Relaxed point defects in Ca2ZrO4 (Pbam)

Each is one defect in a periodic cell, named by the atoms that it adds and removes. Nearby atoms may have rearranged, and its site needn't be the most stable one. Unless it was free, the lattice is the bulk crystal's, which may come from another functional.

One interstitial Br atom (BrCa24O48Zr12, charge -1), loosely relaxed in r2SCAN:
85
Lattice="5.7163 -9.8525 0 5.7163 9.8525 0 5.7163 0 9.8665" pbc="T T T"
O 10.109 -0.415 0.021
O 7.033 0.441 0.019
Ca 6.115 3.156 0.01
O 4.115 4.472 0.001
O 7.314 5.403 0.002
Ca 5.319 6.72 0.01
O 7.715 -6.727 1.644
Zr 8.502 -4.835 1.645
O 3.713 -3.097 1.643
O 9.377 -2.985 1.644
O 6.592 -1.921 1.643
Zr 5.657 -0.068 1.645
Br 2.857 0.014 1.648
Zr 11.483 0.089 1.644
O 5.016 1.938 1.643
O 10.557 1.947 1.643
O 7.775 3.008 1.644
Zr 8.644 4.86 1.643
O 6.417 7.94 1.643
Ca 6.05 -6.752 3.324
O 9.833 -5.382 3.287
O 7.266 -4.415 3.309
Ca 5.379 -3.077 3.323
Ca 11.035 -3.133 3.278
Ca 8.214 -1.726 3.297
O 10.109 -0.416 3.267
O 7.035 0.441 3.268
Ca 8.934 1.747 3.296
Ca 3.237 2.073 3.32
Ca 6.116 3.154 3.277
O 9.884 4.445 3.31
O 7.316 5.404 3.286
Ca 8.194 7.813 3.319
O 4.674 -0.803 3.438
O 12.469 0.825 3.438
O 9.4 -2.975 4.936
O 12.229 -1.875 4.891
Zr 5.768 -0.018 4.935
Zr 11.377 0.038 4.938
O 4.917 1.898 4.892
O 7.748 2.999 4.938
O 7.745 -6.752 4.974
Zr 8.531 -4.844 4.951
O 6.621 -1.929 5.019
O 10.525 1.952 5.021
Zr 8.617 4.87 4.953
O 9.4 6.778 4.972
Ca 8.926 -8.093 6.521
O 9.885 -5.348 6.54
Ca 13.935 -1.739 6.522
O 4.397 -0.422 6.537
O 12.749 0.445 6.538
O 7.262 5.375 6.54
O 7.264 -4.478 6.614
Ca 11.077 -3.129 6.555
Ca 8.219 -1.739 6.633
O 10.111 -0.421 6.617
O 7.031 0.444 6.616
Ca 8.925 1.759 6.633
Ca 6.067 3.154 6.553
Ca 11.783 3.154 6.602
O 9.886 4.504 6.614
Ca 11.078 6.721 6.6
O 10.526 -7.902 8.135
O 12.336 -1.927 8.136
Zr 8.616 -4.982 8.204
O 9.4 -3.074 8.183
Zr 5.662 0.037 8.218
Zr 11.483 -0.016 8.218
O 13.465 2.999 8.217
O 7.745 3.1 8.181
Zr 8.531 5.007 8.2
O 9.4 6.877 8.218
O 6.513 -1.877 8.262
O 10.632 1.899 8.263
O 10.388 -0.799 9.716
O 6.757 0.821 9.717
Ca 11.768 -6.753 9.83
O 9.885 -5.409 9.845
O 12.983 -4.416 9.845
Ca 11.095 -3.077 9.831
Ca 8.195 -2.035 9.835
Ca 8.952 2.069 9.835
Ca 13.931 -1.726 9.857
Ca 14.65 1.747 9.858

One interstitial Br atom (BrCa24O48Zr12, charge +1), loosely relaxed in r2SCAN:
85
Lattice="5.7163 -9.8525 0 5.7163 9.8525 0 5.7163 0 9.8665" pbc="T T T"
Ca 2.43 -1.78 0.018
O 4.366 -0.399 0.013
Ca 3.274 1.882 0.001
O 4.133 4.492 0.002
Zr 10.953 -0.282 1.449
O 7.725 -6.666 1.626
Zr 8.523 -4.802 1.617
O 3.625 -3.022 1.625
O 9.376 -2.886 1.602
O 6.504 -1.911 1.604
Zr 5.699 -0.002 1.647
O 10.596 1.756 1.602
O 7.805 3.003 1.628
Zr 8.592 4.91 1.62
O 6.353 7.848 1.583
O 4.963 1.955 1.654
Br 1.909 0.425 2.177
Ca 6.073 -6.63 3.269
O 9.859 -5.323 3.278
O 7.262 -4.371 3.279
Ca 11.028 -3.194 3.297
Ca 5.326 -3.067 3.274
Ca 8.159 -1.768 3.292
O 4.545 -0.608 3.281
O 10.148 -0.453 3.315
O 7.06 0.436 3.265
Ca 8.978 1.768 3.282
Ca 6.195 3.193 3.271
O 9.892 4.488 3.269
O 7.297 5.376 3.286
Ca 3.435 2.245 3.36
Ca 8.186 7.878 3.352
O 13.432 0.386 4.068
O 7.741 -6.718 4.928
O 9.364 -2.944 4.938
O 12.175 -1.954 4.931
Zr 5.728 -0.007 4.869
O 4.994 1.945 4.932
O 10.695 1.889 4.882
O 7.809 2.998 4.921
Zr 8.604 4.898 4.942
Zr 8.515 -4.809 4.951
O 6.536 -1.909 4.956
O 9.376 6.816 4.957
Zr 11.413 -0.038 5.052
Ca 8.918 -8.11 6.492
O 9.867 -5.31 6.549
O 4.418 -0.429 6.521
O 7.258 5.338 6.55
O 7.256 -4.445 6.602
Ca 11.044 -3.174 6.583
Ca 8.187 -1.755 6.605
Ca 13.902 -1.747 6.563
O 10.105 -0.399 6.582
O 7.047 0.432 6.566
O 12.706 0.43 6.643
Ca 8.955 1.796 6.574
Ca 6.08 3.183 6.565
Ca 11.809 3.158 6.575
O 9.882 4.462 6.57
Ca 11.047 6.72 6.565
Zr 5.711 0.022 8.094
O 10.617 -7.93 8.17
Zr 8.583 -4.929 8.211
O 9.34 -3.001 8.236
O 6.475 -1.897 8.227
O 12.167 -1.911 8.187
O 10.622 1.94 8.223
O 7.756 3.007 8.226
O 13.488 3.018 8.178
Zr 8.547 4.927 8.191
O 9.349 6.823 8.17
Zr 11.402 0.014 8.279
O 15.636 -0.442 9.643
O 12.989 -4.4 9.821
Ca 13.813 -1.844 9.789
Ca 14.618 1.793 9.784
Ca 11.042 6.59 9.783
Ca 11.782 -6.763 9.858
O 9.897 -5.378 9.855
Ca 11.013 -3.148 9.855
O 6.941 0.42 9.865
O 12.713 0.441 9.854
Ca 11.823 3.166 9.857
O 12.985 5.328 9.857

One interstitial Br atom (BrCa24O48Zr12, charge +3), loosely relaxed in r2SCAN:
85
Lattice="5.7163 -9.8525 0 5.7163 9.8525 0 5.7163 0 9.8665" pbc="T T T"
Ca 6.106 -6.706 0.013
Ca 5.332 -3.139 0.014
O 4.264 -0.364 0.188
O 1.455 0.365 0.188
O 7.778 -6.773 1.645
Zr 8.515 -4.851 1.64
O 3.66 -3.079 1.644
O 9.349 -2.966 1.644
O 6.498 -1.839 1.643
Zr 11.233 -0.131 1.642
Br 2.866 -0.005 1.649
Zr 5.926 0.136 1.643
O 10.66 1.845 1.644
O 5.049 2.005 1.644
O 7.806 2.967 1.643
Zr 8.638 4.854 1.647
O 6.388 7.849 1.644
O 4.265 -0.367 3.098
O 12.893 0.362 3.106
Ca 6.106 -6.708 3.275
O 9.844 -5.372 3.292
O 7.256 -4.44 3.298
Ca 10.994 -3.23 3.304
Ca 5.332 -3.142 3.273
Ca 8.164 -1.799 3.311
O 10.105 -0.436 3.329
O 7.053 0.439 3.328
Ca 8.993 1.802 3.31
Ca 3.37 2.108 3.325
Ca 6.16 3.232 3.304
O 9.902 4.441 3.298
O 7.305 5.373 3.292
Ca 8.067 7.743 3.324
O 7.775 -6.818 4.94
O 9.355 -2.991 4.949
O 6.459 -1.885 4.919
O 12.192 -1.924 4.946
O 4.963 1.924 4.944
O 10.695 1.887 4.921
O 7.799 2.991 4.949
Zr 8.619 4.883 4.949
O 9.38 6.819 4.94
Zr 8.534 -4.882 4.956
Zr 11.369 -0.048 4.985
Zr 5.787 0.05 4.985
Ca 8.965 -8.055 6.565
O 9.885 -5.372 6.557
O 7.27 -4.477 6.596
Ca 11.052 -3.18 6.587
Ca 8.193 -1.795 6.589
Ca 13.91 -1.792 6.565
O 4.423 -0.414 6.584
O 10.135 -0.415 6.571
O 7.019 0.414 6.571
O 12.739 0.417 6.581
Ca 8.962 1.794 6.589
Ca 6.104 3.183 6.588
Ca 11.82 3.184 6.567
O 9.879 4.481 6.596
O 7.275 5.374 6.559
Ca 11.052 6.673 6.568
O 10.696 -7.966 8.235
Zr 8.619 -4.968 8.197
O 9.38 -3.033 8.215
O 6.477 -1.923 8.209
O 12.176 -1.883 8.233
Zr 5.656 -0.047 8.173
Zr 11.504 0.053 8.163
O 10.677 1.926 8.209
O 7.775 3.033 8.215
O 13.516 2.992 8.205
Zr 8.535 4.969 8.207
O 9.355 6.861 8.204
Ca 8.07 -2.103 9.831
Ca 13.881 -1.801 9.843
O 15.819 -0.437 9.826
O 12.769 0.438 9.823
Ca 14.709 1.802 9.844
Ca 9.084 2.105 9.83
Ca 11.876 3.231 9.85
Ca 10.995 6.622 9.85
O 9.897 -5.411 9.856
O 12.967 -4.439 9.857
O 9.849 4.48 9.863
O 13.026 5.372 9.861

One interstitial Br atom (BrCa24O48Zr12, atomic moments summing to 0.9 μB), loosely relaxed in r2SCAN:
85
Lattice="5.7163 -9.8525 0 5.7163 9.8525 0 5.7163 0 9.8665" pbc="T T T"
O 10.083 -0.415 0
Ca 6.117 3.183 0.001
O 4.118 4.473 0.002
O 7.313 5.403 0.001
Ca 5.316 6.694 0.002
O 7.734 -6.737 1.645
Zr 8.501 -4.833 1.644
O 3.695 -3.092 1.643
O 9.386 -2.985 1.643
O 6.607 -1.918 1.643
Zr 5.799 -0.014 1.636
O 5.02 1.935 1.644
O 10.54 1.943 1.644
O 7.761 3.008 1.644
Zr 8.645 4.856 1.643
O 6.411 7.942 1.644
Br 2.858 0.014 1.652
Zr 11.348 0.038 1.651
Ca 6.061 -6.757 3.308
O 9.834 -5.38 3.287
O 7.262 -4.418 3.309
Ca 11.03 -3.158 3.286
Ca 5.366 -3.075 3.303
Ca 8.208 -1.754 3.308
O 10.077 -0.417 3.291
O 7.063 0.44 3.287
Ca 8.935 1.775 3.308
Ca 3.264 2.076 3.323
Ca 6.116 3.182 3.285
O 9.884 4.445 3.309
O 7.312 5.402 3.287
Ca 8.16 7.801 3.321
O 4.646 -0.734 3.359
O 12.486 0.764 3.37
O 9.391 -2.983 4.941
O 12.217 -1.876 4.901
Zr 5.762 -0.005 4.94
Zr 11.383 0.033 4.942
O 4.927 1.9 4.901
O 7.753 3.006 4.942
O 7.749 -6.77 4.966
Zr 8.529 -4.857 4.952
O 6.58 -1.918 4.998
O 10.557 1.945 5.003
Zr 8.616 4.88 4.953
O 9.397 6.794 4.964
Ca 8.934 -8.08 6.536
O 9.882 -5.352 6.546
Ca 13.929 -1.748 6.533
O 4.406 -0.419 6.545
O 12.744 0.443 6.543
O 7.264 5.376 6.548
O 7.264 -4.474 6.607
Ca 11.072 -3.14 6.559
Ca 8.213 -1.749 6.619
O 10.117 -0.418 6.611
O 7.025 0.442 6.609
Ca 8.933 1.771 6.622
Ca 6.074 3.165 6.561
Ca 11.79 3.164 6.595
O 9.881 4.5 6.608
Ca 11.071 6.712 6.594
O 10.567 -7.912 8.156
Zr 8.616 -4.97 8.202
O 9.397 -3.058 8.188
O 12.303 -1.92 8.151
Zr 5.67 0.028 8.215
Zr 11.478 -0.007 8.212
O 13.473 3.007 8.212
O 7.749 3.081 8.192
Zr 8.53 4.995 8.203
O 9.393 6.869 8.213
O 6.505 -1.877 8.253
O 10.645 1.901 8.253
O 9.886 -5.408 9.845
O 12.978 -4.418 9.846
Ca 11.084 -3.071 9.846
Ca 8.169 -2.043 9.833
Ca 13.927 -1.752 9.845
O 10.372 -0.737 9.784
O 6.788 0.753 9.796
Ca 14.655 1.777 9.846
Ca 8.986 2.071 9.835
Ca 11.781 -6.756 9.851
O 12.785 0.441 9.862

One interstitial Br atom (BrCa24O48Zr12, charge +2, atomic moments summing to 0.9 μB), loosely relaxed in r2SCAN:
85
Lattice="5.7163 -9.8525 0 5.7163 9.8525 0 5.7163 0 9.8665" pbc="T T T"
Ca 5.339 -3.159 0.015
O 4.261 -0.393 0.18
O 7.768 -6.768 1.644
Zr 8.509 -4.851 1.644
O 3.671 -3.083 1.644
O 9.361 -2.978 1.642
O 6.536 -1.871 1.627
Zr 11.259 -0.085 1.581
Br 2.861 0.002 1.648
O 7.794 2.98 1.645
Zr 8.646 4.852 1.644
O 6.396 7.878 1.621
Zr 5.895 0.088 1.705
O 10.619 1.873 1.66
O 5.044 1.977 1.666
O 12.895 0.397 3.109
Ca 6.099 -6.692 3.272
O 9.847 -5.373 3.289
O 7.25 -4.43 3.297
Ca 11.014 -3.209 3.288
Ca 5.342 -3.069 3.294
Ca 8.2 -1.783 3.312
O 4.57 -0.597 3.333
O 10.135 -0.43 3.312
O 7.106 0.433 3.322
Ca 8.99 1.799 3.312
Ca 3.359 2.109 3.32
Ca 6.157 3.223 3.306
O 9.892 4.44 3.305
O 7.313 5.383 3.292
Ca 8.11 7.775 3.331
O 7.769 -6.805 4.935
Zr 8.533 -4.87 4.946
O 9.379 -2.989 4.945
O 12.213 -1.916 4.938
O 4.971 1.92 4.928
O 10.696 1.891 4.922
O 7.798 2.998 4.949
O 6.543 -1.91 4.968
Zr 5.763 0.009 4.979
Zr 11.372 -0.047 4.972
Zr 8.622 4.887 4.958
O 9.386 6.808 4.959
Ca 8.958 -8.073 6.545
O 4.398 -0.419 6.547
O 9.88 -5.36 6.552
O 7.276 -4.49 6.601
Ca 11.056 -3.171 6.583
Ca 8.197 -1.778 6.609
Ca 13.916 -1.787 6.568
O 10.139 -0.422 6.56
O 7.041 0.42 6.608
O 12.732 0.424 6.594
Ca 8.954 1.788 6.586
Ca 6.09 3.172 6.576
Ca 11.816 3.173 6.571
O 9.889 4.48 6.597
O 7.267 5.373 6.558
Ca 11.065 6.681 6.579
O 10.613 -7.942 8.186
Zr 8.622 -4.98 8.207
O 9.386 -3.044 8.22
O 6.469 -1.919 8.226
O 12.175 -1.889 8.233
Zr 5.678 -0.008 8.176
Zr 11.498 0.049 8.182
O 10.658 1.918 8.216
O 7.769 3.045 8.196
O 13.493 2.992 8.209
Zr 8.534 4.966 8.197
O 9.358 6.856 8.205
Ca 8.082 -2.102 9.834
Ca 13.881 -1.797 9.842
O 15.765 -0.431 9.832
O 12.736 0.432 9.841
O 6.87 0.596 9.822
Ca 14.671 1.785 9.843
Ca 9.045 2.076 9.824
Ca 10.999 6.631 9.848
Ca 11.814 -6.781 9.86
O 9.905 -5.421 9.857
O 12.98 -4.438 9.85
Ca 11.856 3.211 9.865
O 9.842 4.471 9.863
O 13.025 5.375 9.865
